Relaxed structures from a DFT study of AlMe3 adsorbed on Ge(100)-(2×1), with one SH and one H on each dimer, and every SH on the same side of the row

They can include metastable forms and reference structures, such as a clean host or a free molecule. Learned potentials proposed many of the starting structures, and made any amorphous part.

A slab (AlC3Ge56H33S4), relaxed in r2SCAN+rVV10 with the first 32 atoms held:
97
Lattice="11.3135 0 0 0 11.3135 0 0 0 33" pbc="T T F"
H 3.677 0.849 5.008
H 9.332 0.846 5.002
H 4.809 1.98 5.006
H 10.468 1.982 5.001
H 0.847 3.673 5.001
H 6.505 3.678 5.008
H 1.982 4.81 5.002
H 7.637 4.81 5.006
H 3.675 6.502 5
H 9.333 6.506 5.008
H 4.812 7.638 5.001
H 10.465 7.64 5.005
H 0.85 9.334 5.009
H 6.503 9.33 5.001
H 1.98 10.467 5.006
H 7.641 10.466 5
Ge 2.828 0 5.938
Ge 8.485 0 5.938
Ge 0 2.828 5.938
Ge 5.657 2.828 5.938
Ge 2.828 5.657 5.938
Ge 8.485 5.657 5.938
Ge 0 8.485 5.938
Ge 5.657 8.485 5.938
Ge 1.414 1.414 7.353
Ge 7.071 1.414 7.353
Ge 4.243 4.243 7.353
Ge 9.899 4.243 7.353
Ge 1.414 7.071 7.353
Ge 7.071 7.071 7.353
Ge 4.243 9.899 7.353
Ge 9.899 9.899 7.353
Ge 11.29 0.024 8.762
Ge 8.509 2.807 8.756
Ge 2.806 2.851 8.76
Ge 0.019 5.637 8.758
Ge 5.636 5.678 8.762
Ge 2.85 8.465 8.757
Ge 8.463 8.506 8.761
Ge 5.678 11.289 8.756
Ge 4.241 1.408 10.081
Ge 7.079 4.242 10.085
Ge 9.9 7.072 10.09
Ge 1.416 9.9 10.085
Ge 9.897 1.419 10.257
Ge 1.41 4.245 10.253
Ge 4.242 7.075 10.252
Ge 7.066 9.896 10.254
Ge 5.671 2.811 11.437
Ge 8.493 5.651 11.458
Ge 0.01 8.481 11.45
Ge 2.832 11.309 11.453
Ge 8.475 0.004 11.708
Ge 11.308 2.838 11.717
Ge 2.818 5.67 11.706
Ge 5.647 8.489 11.719
Ge 1.49 1.339 12.994
Ge 6.989 1.49 13.019
Ge 4.313 4.151 12.958
Ge 9.822 4.33 13.03
Ge 7.151 6.995 13.002
Ge 1.337 7.16 13.023
Ge 9.979 9.829 12.982
Ge 4.152 9.977 13.022
Ge 3.372 2.29 14.249
Ge 6.187 5.094 14.221
Ge 5.139 0.508 14.29
Ge 7.984 3.324 14.291
Ge 10.804 6.185 14.298
Ge 9.025 7.966 14.257
Ge 2.293 9.021 14.293
Ge 0.516 10.801 14.27
H 5.481 0.149 15.741
H 8.372 2.928 15.713
H 11.187 5.834 15.741
H 2.662 8.652 15.737
S 11.248 0.22 16.299
S 2.719 2.973 16.301
H 4.367 4.929 16.295
S 5.398 5.815 16.255
S 8.425 8.794 16.257
H 8.692 5.461 16.47
H 5.979 2.537 16.607
H 10.465 10.463 16.557
H 3.722 2.352 16.949
H 8.341 7.601 16.875
C 8.588 5.167 17.523
C 6.28 2.712 17.646
H 9.3 4.346 17.665
H 7.124 2.038 17.831
Al 6.751 4.603 18.018
H 8.957 6 18.131
H 5.461 2.368 18.288
C 5.928 5.435 19.596
H 6.081 6.518 19.635
H 4.85 5.258 19.657
H 6.362 5.024 20.515

A slab (AlC3Ge56H33S4), relaxed in r2SCAN+rVV10 with the first 32 atoms held:
97
Lattice="11.3135 0 0 0 11.3135 0 0 0 33" pbc="T T F"
H 3.677 0.849 5.008
H 9.332 0.846 5.002
H 4.809 1.98 5.006
H 10.468 1.982 5.001
H 0.847 3.673 5.001
H 6.505 3.678 5.008
H 1.982 4.81 5.002
H 7.637 4.81 5.006
H 3.675 6.502 5
H 9.333 6.506 5.008
H 4.812 7.638 5.001
H 10.465 7.64 5.005
H 0.85 9.334 5.009
H 6.503 9.33 5.001
H 1.98 10.467 5.006
H 7.641 10.466 5
Ge 2.828 0 5.938
Ge 8.485 0 5.938
Ge 0 2.828 5.938
Ge 5.657 2.828 5.938
Ge 2.828 5.657 5.938
Ge 8.485 5.657 5.938
Ge 0 8.485 5.938
Ge 5.657 8.485 5.938
Ge 1.414 1.414 7.353
Ge 7.071 1.414 7.353
Ge 4.243 4.243 7.353
Ge 9.899 4.243 7.353
Ge 1.414 7.071 7.353
Ge 7.071 7.071 7.353
Ge 4.243 9.899 7.353
Ge 9.899 9.899 7.353
Ge 11.29 0.024 8.761
Ge 8.505 2.81 8.758
Ge 2.804 2.851 8.762
Ge 0.021 5.633 8.756
Ge 5.636 5.679 8.762
Ge 2.853 8.464 8.756
Ge 8.463 8.506 8.762
Ge 5.676 11.293 8.757
Ge 4.239 1.412 10.085
Ge 7.07 4.241 10.091
Ge 9.899 7.062 10.085
Ge 1.42 9.901 10.081
Ge 9.896 1.42 10.253
Ge 1.408 4.245 10.257
Ge 4.244 7.075 10.254
Ge 7.065 9.9 10.252
Ge 5.658 2.818 11.449
Ge 0.015 8.473 11.435
Ge 8.492 5.647 11.46
Ge 2.832 11.308 11.455
Ge 8.47 0.011 11.704
Ge 11.302 2.835 11.72
Ge 2.823 5.666 11.707
Ge 5.651 8.494 11.72
Ge 1.488 1.338 12.995
Ge 6.98 1.492 13.021
Ge 4.311 4.163 12.982
Ge 9.811 4.32 13.037
Ge 7.146 6.989 12.999
Ge 1.336 7.153 13.015
Ge 9.988 9.831 12.955
Ge 4.164 9.988 13.026
Ge 9.044 7.957 14.218
Ge 0.535 10.769 14.248
Ge 5.121 0.536 14.293
Ge 3.34 2.312 14.269
Ge 7.952 3.337 14.301
Ge 6.172 5.119 14.257
Ge 10.817 6.163 14.293
Ge 2.315 9.001 14.289
H 5.49 0.17 15.737
H 8.3 2.945 15.741
H 11.222 5.791 15.717
H 2.663 8.658 15.743
S 5.324 5.733 16.244
S 8.304 8.748 16.244
S 11.166 0.094 16.305
S 2.606 2.891 16.298
H 9.215 9.757 16.308
H 8.655 5.445 16.393
H 3.676 3.673 16.561
H 0.256 8.132 16.722
H 6.512 5.868 16.863
H 0.492 10.412 16.947
C 8.942 5.516 17.45
H 9.79 4.832 17.566
C 0.021 7.87 17.76
H 8.121 5.088 18.036
H 0.703 7.055 18.026
Al 9.439 7.351 18.026
H 0.295 8.725 18.387
H 7.416 7.92 19.542
C 8.496 8.093 19.581
H 8.646 9.171 19.699
H 8.854 7.627 20.506

A slab (AlC3Ge56H33S4), relaxed in r2SCAN+rVV10 with the first 32 atoms held:
97
Lattice="11.3135 0 0 0 11.3135 0 0 0 33" pbc="T T F"
H 3.677 0.849 5.008
H 9.332 0.846 5.002
H 4.809 1.98 5.006
H 10.468 1.982 5.001
H 0.847 3.673 5.001
H 6.505 3.678 5.008
H 1.982 4.81 5.002
H 7.637 4.81 5.006
H 3.675 6.502 5
H 9.333 6.506 5.008
H 4.812 7.638 5.001
H 10.465 7.64 5.005
H 0.85 9.334 5.009
H 6.503 9.33 5.001
H 1.98 10.467 5.006
H 7.641 10.466 5
Ge 2.828 0 5.938
Ge 8.485 0 5.938
Ge 0 2.828 5.938
Ge 5.657 2.828 5.938
Ge 2.828 5.657 5.938
Ge 8.485 5.657 5.938
Ge 0 8.485 5.938
Ge 5.657 8.485 5.938
Ge 1.414 1.414 7.353
Ge 7.071 1.414 7.353
Ge 4.243 4.243 7.353
Ge 9.899 4.243 7.353
Ge 1.414 7.071 7.353
Ge 7.071 7.071 7.353
Ge 4.243 9.899 7.353
Ge 9.899 9.899 7.353
Ge 11.292 0.022 8.761
Ge 2.807 2.85 8.763
Ge 8.509 2.806 8.757
Ge 0.022 5.634 8.756
Ge 5.634 5.68 8.761
Ge 2.849 8.465 8.757
Ge 8.461 8.509 8.762
Ge 5.677 11.292 8.757
Ge 4.245 1.411 10.089
Ge 7.075 4.243 10.082
Ge 9.902 7.071 10.082
Ge 1.416 9.9 10.087
Ge 9.9 1.418 10.255
Ge 1.411 4.244 10.255
Ge 4.237 7.072 10.253
Ge 7.066 9.903 10.256
Ge 5.673 2.819 11.447
Ge 8.496 5.649 11.445
Ge 0.008 8.476 11.447
Ge 2.837 11.304 11.456
Ge 8.478 0.011 11.71
Ge 11.309 2.837 11.719
Ge 2.816 5.665 11.715
Ge 5.64 8.492 11.712
Ge 1.493 1.332 12.995
Ge 6.996 1.498 13.024
Ge 4.329 4.168 12.978
Ge 9.819 4.328 13.022
Ge 7.147 6.995 12.976
Ge 1.33 7.158 13.026
Ge 9.976 9.824 12.975
Ge 4.155 9.977 13.031
Ge 3.384 2.288 14.237
Ge 6.206 5.119 14.246
Ge 9.006 7.968 14.242
Ge 5.165 0.497 14.294
Ge 7.979 3.345 14.299
Ge 10.782 6.189 14.287
Ge 2.292 9.012 14.304
Ge 0.508 10.796 14.263
H 5.575 0.096 15.707
H 8.355 3.003 15.744
H 11.136 5.832 15.738
H 2.652 8.614 15.742
H 5.114 6.895 15.975
S 11.168 0.333 16.225
S 2.638 3.05 16.269
H 3.506 4.091 16.318
S 8.409 8.746 16.259
H 5.87 2.576 16.437
S 5.644 5.717 16.359
H 3.115 11.083 16.454
H 7.858 7.585 16.671
H 10.633 10.499 16.688
C 5.787 2.293 17.494
C 3.414 11.181 17.505
H 6.534 1.507 17.655
H 4.233 10.47 17.659
Al 3.954 1.71 17.989
H 6.107 3.162 18.078
H 2.561 10.836 18.095
C 3.174 2.514 19.602
H 2.101 2.322 19.693
H 3.318 3.597 19.652
H 3.643 2.098 20.501

A slab (AlC3Ge56H33S4), relaxed in r2SCAN+rVV10 with the first 32 atoms held:
97
Lattice="11.3135 0 0 0 11.3135 0 0 0 33" pbc="T T F"
H 3.677 0.849 5.008
H 9.332 0.846 5.002
H 4.809 1.98 5.006
H 10.468 1.982 5.001
H 0.847 3.673 5.001
H 6.505 3.678 5.008
H 1.982 4.81 5.002
H 7.637 4.81 5.006
H 3.675 6.502 5
H 9.333 6.506 5.008
H 4.812 7.638 5.001
H 10.465 7.64 5.005
H 0.85 9.334 5.009
H 6.503 9.33 5.001
H 1.98 10.467 5.006
H 7.641 10.466 5
Ge 2.828 0 5.938
Ge 8.485 0 5.938
Ge 0 2.828 5.938
Ge 5.657 2.828 5.938
Ge 2.828 5.657 5.938
Ge 8.485 5.657 5.938
Ge 0 8.485 5.938
Ge 5.657 8.485 5.938
Ge 1.414 1.414 7.353
Ge 7.071 1.414 7.353
Ge 4.243 4.243 7.353
Ge 9.899 4.243 7.353
Ge 1.414 7.071 7.353
Ge 7.071 7.071 7.353
Ge 4.243 9.899 7.353
Ge 9.899 9.899 7.353
Ge 11.291 0.022 8.762
Ge 8.509 2.803 8.756
Ge 2.805 2.852 8.761
Ge 0.023 5.635 8.756
Ge 5.634 5.679 8.76
Ge 2.847 8.467 8.758
Ge 8.464 8.507 8.762
Ge 5.678 11.293 8.756
Ge 4.242 1.413 10.084
Ge 7.071 4.237 10.079
Ge 9.907 7.07 10.086
Ge 1.415 9.902 10.091
Ge 9.897 1.412 10.257
Ge 1.409 4.245 10.257
Ge 4.239 7.075 10.25
Ge 7.072 9.905 10.252
Ge 5.666 2.818 11.446
Ge 8.499 5.638 11.438
Ge 0.009 8.48 11.457
Ge 2.837 11.311 11.454
Ge 8.476 0.006 11.721
Ge 11.305 2.831 11.716
Ge 2.82 5.67 11.711
Ge 5.646 8.5 11.704
Ge 1.493 1.338 12.994
Ge 6.983 1.494 13.025
Ge 4.311 4.159 12.975
Ge 9.814 4.318 13.024
Ge 7.143 6.984 12.957
Ge 1.336 7.157 13.028
Ge 9.982 9.825 12.999
Ge 4.165 9.988 13.023
Ge 6.189 5.116 14.23
Ge 9.016 7.929 14.22
Ge 5.124 0.534 14.293
Ge 3.346 2.314 14.268
Ge 7.963 3.34 14.299
Ge 10.812 6.152 14.293
Ge 2.314 9.015 14.295
Ge 0.532 10.795 14.272
H 5.492 0.168 15.737
H 8.304 2.974 15.746
H 11.208 5.751 15.71
H 2.708 8.653 15.734
H 4.487 6.373 15.924
S 8.22 8.681 16.238
S 11.264 0.314 16.261
S 2.668 2.959 16.298
S 5.602 5.738 16.335
H 7.207 7.778 16.302
H 0.217 8.25 16.448
H 3.736 3.766 16.489
H 8.755 5.444 16.477
H 10.972 10.437 16.817
C 9.023 5.564 17.535
C 0.095 7.967 17.502
H 9.822 4.839 17.727
H 0.793 7.137 17.661
Al 9.562 7.417 17.985
H 8.153 5.244 18.116
H 0.467 8.803 18.103
H 7.678 8.072 19.639
C 8.759 8.231 19.581
H 8.933 9.309 19.645
H 9.184 7.791 20.49

A slab (AlC3Ge56H33S4), relaxed in r2SCAN+rVV10 with the first 32 atoms held:
97
Lattice="11.3135 0 0 0 11.3135 0 0 0 33" pbc="T T F"
H 3.677 0.849 5.008
H 9.332 0.846 5.002
H 4.809 1.98 5.006
H 10.468 1.982 5.001
H 0.847 3.673 5.001
H 6.505 3.678 5.008
H 1.982 4.81 5.002
H 7.637 4.81 5.006
H 3.675 6.502 5
H 9.333 6.506 5.008
H 4.812 7.638 5.001
H 10.465 7.64 5.005
H 0.85 9.334 5.009
H 6.503 9.33 5.001
H 1.98 10.467 5.006
H 7.641 10.466 5
Ge 2.828 0 5.938
Ge 8.485 0 5.938
Ge 0 2.828 5.938
Ge 5.657 2.828 5.938
Ge 2.828 5.657 5.938
Ge 8.485 5.657 5.938
Ge 0 8.485 5.938
Ge 5.657 8.485 5.938
Ge 1.414 1.414 7.353
Ge 7.071 1.414 7.353
Ge 4.243 4.243 7.353
Ge 9.899 4.243 7.353
Ge 1.414 7.071 7.353
Ge 7.071 7.071 7.353
Ge 4.243 9.899 7.353
Ge 9.899 9.899 7.353
Ge 11.293 0.021 8.762
Ge 8.505 2.809 8.758
Ge 2.807 2.852 8.761
Ge 0.022 5.636 8.755
Ge 5.635 5.678 8.763
Ge 2.85 8.463 8.757
Ge 8.462 8.507 8.76
Ge 5.675 11.293 8.755
Ge 4.247 1.417 10.087
Ge 7.071 4.242 10.092
Ge 9.901 7.068 10.084
Ge 1.42 9.897 10.089
Ge 9.898 1.418 10.25
Ge 7.059 9.896 10.248
Ge 1.418 4.253 10.252
Ge 4.237 7.071 10.256
Ge 0.011 8.472 11.449
Ge 5.661 2.826 11.461
Ge 8.493 5.652 11.454
Ge 2.843 11.306 11.452
Ge 8.469 0.003 11.693
Ge 0 2.843 11.699
Ge 2.828 5.664 11.727
Ge 5.645 8.485 11.717
Ge 1.5 1.353 12.97
Ge 6.99 1.477 13.011
Ge 4.316 4.161 13.017
Ge 9.834 4.326 13.012
Ge 7.146 6.993 12.998
Ge 1.322 7.141 13.038
Ge 9.958 9.818 12.959
Ge 4.175 9.989 13.034
Ge 2.249 9.065 14.239
Ge 0.471 10.84 14.217
Ge 5.139 0.53 14.299
Ge 3.351 2.292 14.275
Ge 7.993 3.319 14.257
Ge 6.232 5.088 14.251
Ge 10.773 6.181 14.301
Ge 9.01 7.97 14.25
H 5.514 0.167 15.74
H 8.334 2.982 15.715
H 11.126 5.814 15.747
H 2.568 8.75 15.732
S 11.2 0.343 16.208
S 2.652 2.851 16.319
H 5.042 6.437 16.341
S 8.438 8.769 16.262
H 2.646 6.049 16.402
H 3.682 3.699 16.529
S 5.944 5.445 16.457
H 5.229 8.774 16.537
H 7.802 7.644 16.65
H 10.669 10.505 16.668
C 2.49 6.397 17.428
C 4.804 8.894 17.539
H 1.442 6.194 17.67
Al 2.938 8.29 17.72
H 4.901 9.954 17.792
H 3.095 5.743 18.067
H 5.465 8.343 18.217
H 1.747 10.484 18.424
H 0.61 9.129 18.472
C 1.647 9.421 18.654
H 1.812 9.316 19.734

A slab (AlC3Ge56H33S4), relaxed in r2SCAN+rVV10 with the first 32 atoms held:
97
Lattice="11.3135 0 0 0 11.3135 0 0 0 33" pbc="T T F"
H 3.677 0.849 5.008
H 9.332 0.846 5.002
H 4.809 1.98 5.006
H 10.468 1.982 5.001
H 0.847 3.673 5.001
H 6.505 3.678 5.008
H 1.982 4.81 5.002
H 7.637 4.81 5.006
H 3.675 6.502 5
H 9.333 6.506 5.008
H 4.812 7.638 5.001
H 10.465 7.64 5.005
H 0.85 9.334 5.009
H 6.503 9.33 5.001
H 1.98 10.467 5.006
H 7.641 10.466 5
Ge 2.828 0 5.938
Ge 8.485 0 5.938
Ge 0 2.828 5.938
Ge 5.657 2.828 5.938
Ge 2.828 5.657 5.938
Ge 8.485 5.657 5.938
Ge 0 8.485 5.938
Ge 5.657 8.485 5.938
Ge 1.414 1.414 7.353
Ge 7.071 1.414 7.353
Ge 4.243 4.243 7.353
Ge 9.899 4.243 7.353
Ge 1.414 7.071 7.353
Ge 7.071 7.071 7.353
Ge 4.243 9.899 7.353
Ge 9.899 9.899 7.353
Ge 11.293 0.019 8.76
Ge 8.505 2.809 8.758
Ge 2.806 2.852 8.76
Ge 0.021 5.636 8.758
Ge 5.635 5.679 8.76
Ge 2.852 8.462 8.759
Ge 8.464 8.507 8.762
Ge 5.678 11.291 8.756
Ge 4.246 1.415 10.082
Ge 7.071 4.245 10.089
Ge 9.9 7.069 10.089
Ge 1.417 9.896 10.088
Ge 9.896 1.412 10.247
Ge 1.414 4.248 10.253
Ge 4.245 7.072 10.255
Ge 7.067 9.899 10.254
Ge 5.664 2.82 11.45
Ge 2.839 11.309 11.445
Ge 8.485 5.658 11.457
Ge 0.011 8.473 11.455
Ge 8.476 0.006 11.709
Ge 11.304 2.833 11.7
Ge 2.832 5.658 11.714
Ge 5.658 8.486 11.718
Ge 1.492 1.344 12.976
Ge 6.995 1.497 13.019
Ge 4.34 4.172 12.993
Ge 9.813 4.311 13.006
Ge 7.139 6.983 13.018
Ge 1.352 7.15 13.026
Ge 9.966 9.816 12.986
Ge 4.165 9.98 13.015
Ge 3.364 2.302 14.239
Ge 0.513 10.803 14.232
Ge 5.135 0.525 14.276
Ge 7.958 3.357 14.285
Ge 6.184 5.122 14.295
Ge 10.815 6.146 14.263
Ge 9.052 7.918 14.251
Ge 2.294 9.034 14.275
H 5.489 0.174 15.729
H 8.341 2.98 15.725
H 11.13 5.802 15.725
H 2.655 8.706 15.727
H 4.695 6.24 15.967
C 5.605 5.647 16.107
S 11.225 0.244 16.26
S 2.809 3 16.304
S 8.581 8.416 16.417
H 10.453 10.486 16.545
H 6.391 6.238 16.579
H 5.131 8.853 16.599
H 2.342 1.802 16.706
H 5.377 4.757 16.692
H 9.64 7.738 16.897
S 2.087 6.734 17.676
C 4.866 8.881 17.661
H 4.128 9.68 17.777
H 2.056 5.516 18.244
H 5.769 9.176 18.203
Al 4.177 7.162 18.269
H 4.743 4.921 19.389
H 6.14 6.002 19.433
C 5.052 5.96 19.523
H 4.805 6.235 20.554
